Relaxed structures from a DFT study of the aqueous cleavage of the Ge-F bond of [GeF5-F]²⁻ by acid hydrolysis with H3O⁺; 3 further explicit waters

They can include metastable forms and fragments. Learned potentials proposed many of the starting structures.

The reactants' complex (6 F, 1 Ge, 9 H and 4 O atoms, charge -1, singlet), relaxed in B3LYP-D4 in a continuum of water:
20
pbc="F F F"
F -0.608 -1.859 0.319
Ge 0.261 -1.919 -1.308
F 1.121 -3.435 -0.794
F 1.624 -0.909 -0.576
F -1.12 -2.88 -1.996
F 1.121 -1.921 -2.909
F -0.592 -0.351 -1.782
O 1.804 1.727 -0.217
O -2.086 1.378 -0.408
O -0.101 -0.375 2.477
O -0.251 1.894 1.302
H 0.605 1.897 0.73
H 1.797 0.758 -0.4
H 2.65 1.904 0.223
H -1.601 0.723 -0.964
H -2.304 2.113 -1.003
H -0.812 -0.547 3.114
H -0.275 -0.98 1.717
H -0.211 1.018 1.843
H -1.022 1.764 0.633

The products' complex (6 F, 1 Ge, 9 H and 4 O atoms, charge -1, singlet), relaxed in B3LYP-D4 in a continuum of water:
20
pbc="F F F"
F 1.69 -1.263 -2.811
Ge 1.071 -1.542 -1.127
F 2.696 -1.136 -0.43
F -0.612 -1.777 -1.767
F 1.452 -3.309 -1.218
F 0.419 -1.766 0.589
F -0.566 1.321 2.82
O 1.522 1.666 1.098
O 0.658 0.381 -1.002
O -1.964 1.004 -0.972
O -1.64 -0.3 1.432
H 0.833 1.578 1.794
H -1.057 0.611 2.227
H 2.316 1.252 1.473
H -0.313 0.599 -1.059
H 1.016 0.852 -0.177
H -2.176 1.951 -0.965
H -2.534 0.613 -1.654
H -0.914 -0.906 1.146
H -1.897 0.171 0.603

An intermediate (6 F, 1 Ge, 9 H and 4 O atoms, charge -1, singlet), relaxed in B3LYP-D4 in a continuum of water:
20
pbc="F F F"
F 0.6 -0.718 -1.963
Ge -0.607 -1.954 -1.575
F 0.676 -3.203 -1.552
F -1.883 -0.668 -1.585
F -1.017 -2.329 0.106
F -1.451 -2.794 -2.871
F -0.205 3.056 -0.31
O -1.793 1.37 0.277
O 1.95 1.358 -0.524
O 1.921 0.394 2.039
O -0.731 -0.261 2.103
H -1.887 0.741 -0.468
H -0.908 2.321 -0.058
H 2.002 0.725 1.107
H 1.555 0.638 -1.049
H 1.242 2.036 -0.48
H 2.509 -0.375 2.086
H 0.241 -0.065 2.114
H -1.404 0.812 1.014
H -0.81 -1.083 1.589

An intermediate (6 F, 1 Ge, 9 H and 4 O atoms, charge -1, singlet), relaxed in B3LYP-D4 in a continuum of water:
20
pbc="F F F"
F 1.495 0.086 -0.973
Ge 1.452 1.804 -1.355
F -0.082 2.57 -1.795
F 2.912 2.779 -1.222
F 1.793 1.463 -3.081
F 1.085 2.163 0.393
F -2.064 -0.462 0.502
O 1.038 -1.706 2.12
O -0.621 -2.727 0.204
O -0.38 0.47 1.859
O -2.185 0.542 -2.011
H 0.53 -2.201 1.426
H 1.941 -1.631 1.774
H -1.219 0.049 1.19
H -1.247 -1.966 0.258
H -1.14 -3.503 0.465
H 0.244 -0.314 2.019
H 0.135 1.128 1.334
H -1.546 1.273 -2.013
H -2.139 0.184 -1.096
